Relaxed structures: Fm-3m NaCl(100) on Fm-3m AgCl(100)

5 cells of NaCl(100) on 5 of AgCl(100), with [03-1] along [01-3]; the film is strained by −0.9% and −0.9% in the plane and +0.6% along its normal. The learned potential PET-MAD placed the film on the substrate, for up to three pairs of terminations. DFT then relaxed up to 6 Å on each side of the interface, with the rest of the substrate held and the rest of the film rigid, and the same atoms of each slab alone.

The interface (40 Ag, 75 Cl and 35 Na atoms), relaxed in r2SCAN+rVV10:
150
Lattice="3.8906 7.7811 0 -7.7811 3.8906 0 0 0 53.76" pbc="T T F"
Cl 0.009 0.025 7.251
Cl -3.882 3.916 7.251
Cl 0.009 3.916 7.251
Cl -3.882 7.806 7.251
Cl 0.009 7.806 7.251
Ag -1.936 1.965 7.461
Ag -5.827 5.856 7.461
Ag -1.936 5.856 7.461
Ag 1.954 5.856 7.461
Ag -1.936 9.746 7.461
Ag -7.759 3.911 10.03
Ag -3.868 3.911 10.03
Ag 0.022 3.911 10.03
Ag -3.868 7.801 10.03
Ag 0.022 7.801 10.03
Cl -1.923 1.969 10.159
Cl -5.814 5.86 10.159
Cl -1.923 5.86 10.159
Cl 1.968 5.86 10.159
Cl -1.923 9.75 10.159
Cl 0 0 12.879
Ag -1.945 1.945 12.879
Cl -3.891 3.891 12.879
Cl 0 3.891 12.879
Ag -5.836 5.836 12.879
Ag -1.945 5.836 12.879
Ag 1.945 5.836 12.879
Cl -3.891 7.781 12.879
Cl 0 7.781 12.879
Ag -1.945 9.726 12.879
Ag 0 0 15.63
Cl -1.945 1.945 15.63
Ag -3.891 3.891 15.63
Ag 0 3.891 15.63
Cl -5.836 5.836 15.63
Cl -1.945 5.836 15.63
Cl 1.945 5.836 15.63
Ag -3.891 7.781 15.63
Ag 0 7.781 15.63
Cl -1.945 9.726 15.63
Cl 0 0 18.381
Ag -1.945 1.945 18.381
Cl -3.891 3.891 18.381
Cl 0 3.891 18.381
Ag -5.836 5.836 18.381
Ag -1.945 5.836 18.381
Ag 1.945 5.836 18.381
Cl -3.891 7.781 18.381
Cl 0 7.781 18.381
Ag -1.945 9.726 18.381
Ag 0 0 21.132
Cl -1.945 1.945 21.132
Ag -3.891 3.891 21.132
Ag 0 3.891 21.132
Cl -5.836 5.836 21.132
Cl -1.945 5.836 21.132
Cl 1.945 5.836 21.132
Ag -3.891 7.781 21.132
Ag 0 7.781 21.132
Cl -1.945 9.726 21.132
Ag -1.98 1.935 23.84
Cl -3.919 7.787 23.849
Cl -3.909 3.942 23.917
Cl 0.063 3.87 23.862
Ag -5.84 5.806 23.92
Ag -1.936 5.808 23.877
Ag 1.951 5.857 23.921
Cl -0.003 7.714 23.912
Ag -1.887 9.707 23.877
Cl -3.871 11.644 23.869
Cl -1.978 1.971 26.506
Ag 0.027 3.904 26.544
Ag -3.897 7.743 26.486
Cl -1.939 5.789 26.629
Cl -1.88 9.649 26.6
Ag -3.856 11.65 26.589
Ag -3.907 3.897 26.76
Cl -5.93 5.825 26.797
Cl 2.051 5.876 26.779
Ag 0.03 7.739 26.774
Cl -3.741 4.76 29.586
Cl -0.591 7.182 29.589
Na -4.139 2.078 29.738
Na -1.028 4.413 29.736
Na -6.466 5.229 29.683
Na 2.116 6.729 29.696
Na -3.346 7.548 29.749
Cl -1.393 1.683 29.811
Cl 1.69 4.024 29.759
Cl -2.985 10.29 29.764
Na -1.39 1.693 32.515
Cl -4.133 2.087 32.519
Na 1.705 4.032 32.501
Cl -1.031 4.445 32.51
Na -3.745 4.799 32.481
Cl -6.441 5.205 32.524
Cl 2.086 6.748 32.528
Na -0.61 7.155 32.484
Cl -3.332 7.52 32.5
Na -2.971 10.271 32.503
Cl -1.402 1.701 35.301
Na -4.126 2.09 35.301
Cl 1.71 4.036 35.301
Na -1.013 4.425 35.301
Cl -3.737 4.814 35.301
Na -6.46 5.203 35.301
Na 2.099 6.759 35.301
Cl -0.624 7.148 35.301
Na -3.348 7.537 35.301
Cl -2.958 10.261 35.301
Na -1.402 1.701 38.093
Cl -4.126 2.09 38.093
Na 1.71 4.036 38.093
Cl -1.013 4.425 38.093
Na -3.737 4.814 38.093
Cl -6.46 5.203 38.093
Cl 2.099 6.759 38.093
Na -0.624 7.148 38.093
Cl -3.348 7.537 38.093
Na -2.958 10.261 38.093
Cl -1.402 1.701 40.885
Na -4.126 2.09 40.885
Cl 1.71 4.036 40.885
Na -1.013 4.425 40.885
Cl -3.737 4.814 40.885
Na -6.46 5.203 40.885
Na 2.099 6.759 40.885
Cl -0.624 7.148 40.885
Na -3.348 7.537 40.885
Cl -2.958 10.261 40.885
Na -1.39 1.708 43.694
Cl -4.121 2.091 43.664
Na 1.722 4.042 43.694
Cl -1.009 4.425 43.664
Na -3.724 4.82 43.694
Cl -6.456 5.204 43.664
Cl 2.104 6.76 43.664
Na -0.612 7.154 43.694
Cl -3.343 7.538 43.664
Na -2.946 10.267 43.694
Na -4.12 2.092 46.412
Na -1.008 4.426 46.412
Na -6.454 5.204 46.412
Na 2.105 6.761 46.412
Na -3.342 7.539 46.412
Cl -1.397 1.701 46.521
Cl 1.715 4.035 46.521
Cl -3.732 4.814 46.521
Cl -0.619 7.148 46.521
Cl -2.953 10.26 46.521

The strained slab of Fm-3m NaCl(100) alone (35 Cl and 35 Na atoms), relaxed in r2SCAN+rVV10:
70
Lattice="3.8906 7.7811 0 -7.7811 3.8906 0 0 0 30.24" pbc="T T F"
Cl -1.394 1.7 6.695
Cl 1.717 4.035 6.703
Cl -3.728 4.814 6.698
Cl -0.615 7.148 6.696
Cl -2.949 10.258 6.697
Na -4.117 2.094 6.81
Na -1.005 4.426 6.808
Na -6.451 5.204 6.807
Na 2.108 6.757 6.807
Na -3.34 7.537 6.809
Na -1.397 1.702 9.509
Cl -4.12 2.09 9.549
Na 1.716 4.037 9.517
Cl -1.009 4.423 9.548
Na -3.73 4.815 9.514
Cl -6.455 5.201 9.548
Cl 2.104 6.759 9.548
Na -0.618 7.149 9.509
Cl -3.341 7.536 9.548
Na -2.951 10.26 9.51
Cl -1.4 1.705 12.325
Na -4.123 2.094 12.325
Cl 1.713 4.039 12.325
Na -1.01 4.428 12.325
Cl -3.734 4.817 12.325
Na -6.457 5.206 12.325
Na 2.102 6.763 12.325
Cl -0.621 7.152 12.325
Na -3.345 7.541 12.325
Cl -2.956 10.264 12.325
Na -1.4 1.705 15.117
Cl -4.123 2.094 15.117
Na 1.713 4.039 15.117
Cl -1.01 4.428 15.117
Na -3.734 4.817 15.117
Cl -6.457 5.206 15.117
Cl 2.102 6.763 15.117
Na -0.621 7.152 15.117
Cl -3.345 7.541 15.117
Na -2.956 10.264 15.117
Cl -1.4 1.705 17.909
Na -4.123 2.094 17.909
Cl 1.713 4.039 17.909
Na -1.01 4.428 17.909
Cl -3.734 4.817 17.909
Na -6.457 5.206 17.909
Na 2.102 6.763 17.909
Cl -0.621 7.152 17.909
Na -3.345 7.541 17.909
Cl -2.956 10.264 17.909
Na -1.387 1.711 20.718
Cl -4.119 2.095 20.688
Na 1.725 4.045 20.718
Cl -1.006 4.429 20.688
Na -3.722 4.823 20.718
Cl -6.453 5.207 20.688
Cl 2.106 6.763 20.688
Na -0.609 7.158 20.718
Cl -3.341 7.541 20.688
Na -2.944 10.27 20.718
Na -4.117 2.095 23.436
Na -1.005 4.43 23.436
Na -6.452 5.208 23.436
Na 2.107 6.764 23.436
Na -3.339 7.542 23.436
Cl -1.395 1.704 23.545
Cl 1.718 4.039 23.545
Cl -3.729 4.817 23.545
Cl -0.616 7.151 23.545
Cl -2.951 10.264 23.545
